Relaxed crystal structures

Na2Ca(SO4)2 (C2/c), relaxed in r2SCAN0:
{"group": "C2/c", "cell": {"a": 10.01, "b": 8.24, "c": 8.434, "beta": 111.43}, "sites": [["Na", "8f", 0.1397, 0.0532, 0.436], ["Ca", "4e", 0, 0.5611, 0.25], ["S", "8f", 0.185, 0.2849, 0.1889], ["O", "8f", 0.1136, 0.1286, 0.1334], ["O", "8f", 0.124, 0.4127, 0.0614], ["O", "8f", 0.1609, 0.2282, 0.7753], ["O", "8f", 0.162, 0.3353, 0.3445]]}

Na2CaBe2F8 (C2/c), relaxed in r2SCAN0:
{"group": "C2/c", "cell": {"a": 9.818, "b": 8.133, "c": 8.081, "beta": 109.96}, "sites": [["Na", "8f", 0.1419, 0.0547, 0.4347], ["Ca", "4e", 0, 0.5521, 0.25], ["Be", "8f", 0.1847, 0.2771, 0.1891], ["F", "8f", 0.1071, 0.112, 0.1356], ["F", "8f", 0.1236, 0.4184, 0.0581], ["F", "8f", 0.1526, 0.2369, 0.7712], ["F", "8f", 0.1561, 0.3333, 0.3575]]}

Na2Ca3Al2F14 (I213), relaxed in r2SCAN0:
{"group": "I2_13", "cell": {"a": 10.155}, "sites": [["Ca", "12b", 0.4661, 0, 0.25], ["Al", "8a", 0.2473, 0.2473, 0.2473], ["Na", "8a", 0.0847, 0.0847, 0.0847], ["F", "24c", 0.1363, 0.3057, 0.1202], ["F", "24c", 0.3631, 0.3633, 0.1862], ["F", "8a", 0.461, 0.461, 0.461]]}

NaCaAlF6 (P321), relaxed in r2SCAN0:
{"group": "P321", "cell": {"a": 8.866, "c": 5.035}, "sites": [["Ca", "3e", 0.3718, 0, 0], ["Na", "3f", 0.7125, 0, 0.5], ["Al", "1a", 0, 0, 0], ["Al", "2d", "1/3", "2/3", 0.4994], ["F", "6g", 0.1083, 0.9149, 0.7999], ["F", "6g", 0.4112, 0.5545, 0.7065], ["F", "6g", 0.2509, 0.7749, 0.2925]]}

NaCaBe2F7 (Pna21), relaxed in r2SCAN0:
{"group": "Pna2_1", "cell": {"a": 13.656, "b": 4.879, "c": 8.03}, "sites": [["Ca", "4a", 0.1237, 0.3311, 0.992], ["Na", "4a", 0.1291, 0.3411, 0.5037], ["Be", "4a", 0.3229, 0.3719, 0.2473], ["Be", "4a", 0.5366, 0.6208, 0.2505], ["F", "4a", 0.2682, 0.4655, 0.0936], ["F", "4a", 0.2759, 0.4774, 0.4072], ["F", "4a", 0.3453, 0.068, 0.2533], ["F", "4a", 0.4229, 0.5418, 0.2434], ["F", "4a", 0.5528, 0.7836, 0.0914], ["F", "4a", 0.5411, 0.7841, 0.4116], ["F", "4a", 0.5966, 0.3584, 0.2487]]}

NaCaBe2F7 (P-1), relaxed in r2SCAN0:
{"group": "P-1", "cell": {"a": 6.457, "b": 6.486, "c": 11.91, "alpha": 92.79, "beta": 89.19, "gamma": 91.23}, "sites": [["Na", "2i", 0.374, 0.7007, 0.8674], ["Na", "2i", 0.2673, 0.3437, 0.3715], ["Ca", "2i", 0.0814, 0.6392, 0.153], ["Ca", "2i", 0.3783, 0.102, 0.6447], ["Be", "2i", 0.419, 0.206, 0.8988], ["Be", "2i", 0.1479, 0.1795, 0.0992], ["Be", "2i", 0.782, 0.408, 0.3918], ["Be", "2i", 0.8386, 0.1692, 0.5927], ["F", "2i", 0.4664, 0.0238, 0.8184], ["F", "2i", 0.2807, 0.3474, 0.8319], ["F", "2i", 0.61, 0.3252, 0.9402], ["F", "2i", 0.2996, 0.1215, 1], ["F", "2i", 0.0592, -0.0151, 0.1444], ["F", "2i", 0.9789, 0.3232, 0.0544], ["F", "2i", 0.2733, 0.3257, 0.1807], ["F", "2i", 0.951, 0.4514, 0.3065], ["F", "2i", 0.6198, 0.2534, 0.344], ["F", "2i", 0.6716, 0.6, 0.4389], ["F", "2i", 0.8905, 0.3076, 0.4931], ["F", "2i", 0.0334, 0.0956, 0.6426], ["F", "2i", 0.6889, -0.008, 0.5504], ["F", "2i", 0.7048, 0.2927, 0.6811]]}

Na4Ca4Al7F33 (I4/mmm), relaxed in r2SCAN:
{"group": "I4/mmm", "cell": {"a": 10.807, "c": 10.917}, "sites": [["Na", "8j", 0.2356, 0.5, 0], ["Ca", "8f", 0.25, 0.25, 0.25], ["Al", "2a", 0, 0, 0], ["Al", "4e", 0, 0, 0.3321], ["Al", "8i", 0.3311, 0, 0], ["F", "4e", 0, 0, 0.1675], ["F", "8i", 0.164, 0, 0], ["F", "2b", 0, 0, 0.5], ["F", "4c", 0, 0.5, 0], ["F", "16m", 0.1171, 0.1171, 0.3423], ["F", "32o", 0.3348, 0.1203, 0.1132]]}

NaCaLuF6 (P3), relaxed in r2SCAN0:
{"group": "P3", "cell": {"a": 5.904, "c": 3.484}, "sites": [["Na", "1a", 0, 0, 0.03], ["Lu", "1b", "1/3", "2/3", 0.3177], ["Ca", "1c", "2/3", "1/3", 0.8062], ["F", "3d", 0.3831, 0.3151, 0.3102], ["F", "3d", 0.5985, 0.6946, 0.8152]]}

NaCaY2F9 (P63), relaxed in r2SCAN:
{"group": "P6_3", "cell": {"a": 5.961, "c": 10.564}, "sites": [["Na", "2a", 0, 0, 0.01], ["Ca", "2b", "1/3", "2/3", 0.0907], ["Y", "2b", "1/3", "2/3", 0.4184], ["Y", "2b", "1/3", "2/3", 0.7555], ["F", "6c", 0.3984, 0.3024, 0.0856], ["F", "6c", 0.3922, 0.3103, 0.4208], ["F", "6c", 0.4021, 0.3244, 0.7586]]}

NaCaY2F9 (P63), relaxed in r2SCAN0:
{"group": "P6_3", "cell": {"a": 5.933, "c": 10.53}, "sites": [["Na", "2a", 0, 0, 0.01], ["Ca", "2b", "1/3", "2/3", 0.0906], ["Y", "2b", "1/3", "2/3", 0.4184], ["Y", "2b", "1/3", "2/3", 0.7555], ["F", "6c", 0.3989, 0.3025, 0.0855], ["F", "6c", 0.3924, 0.3104, 0.4207], ["F", "6c", 0.403, 0.3252, 0.7587]]}

NaCaY2F9 (P-3), relaxed in r2SCAN0:
{"group": "P-3", "cell": {"a": 5.926, "c": 10.571}, "sites": [["Na", "2c", 0, 0, 0.178], ["Ca", "2d", "1/3", "2/3", 0.0785], ["Y", "2d", "1/3", "2/3", 0.4159], ["Y", "2d", "1/3", "2/3", 0.7509], ["F", "6g", 0.3914, 0.3029, 0.0923], ["F", "6g", 0.4069, 0.3209, 0.4169], ["F", "6g", 0.3941, 0.3117, 0.7442]]}

NaCaY2F9 (I4/mmm), relaxed in r2SCAN0:
{"group": "I4/mmm", "cell": {"a": 11.109, "c": 11.038}, "sites": [["Na", "8f", 0.25, 0.25, 0.25], ["Ca", "8j", 0.2537, 0.5, 0], ["Y", "4d", 0, 0.5, 0.25], ["Y", "4e", 0, 0, 0.2708], ["Y", "8i", 0.2663, 0, 0], ["F", "8h", 0.1774, 0.1774, 0], ["F", "16n", 0, 0.1723, 0.1718], ["F", "16m", 0.1216, 0.1216, 0.3831], ["F", "32o", 0.3868, 0.1167, 0.1241]]}
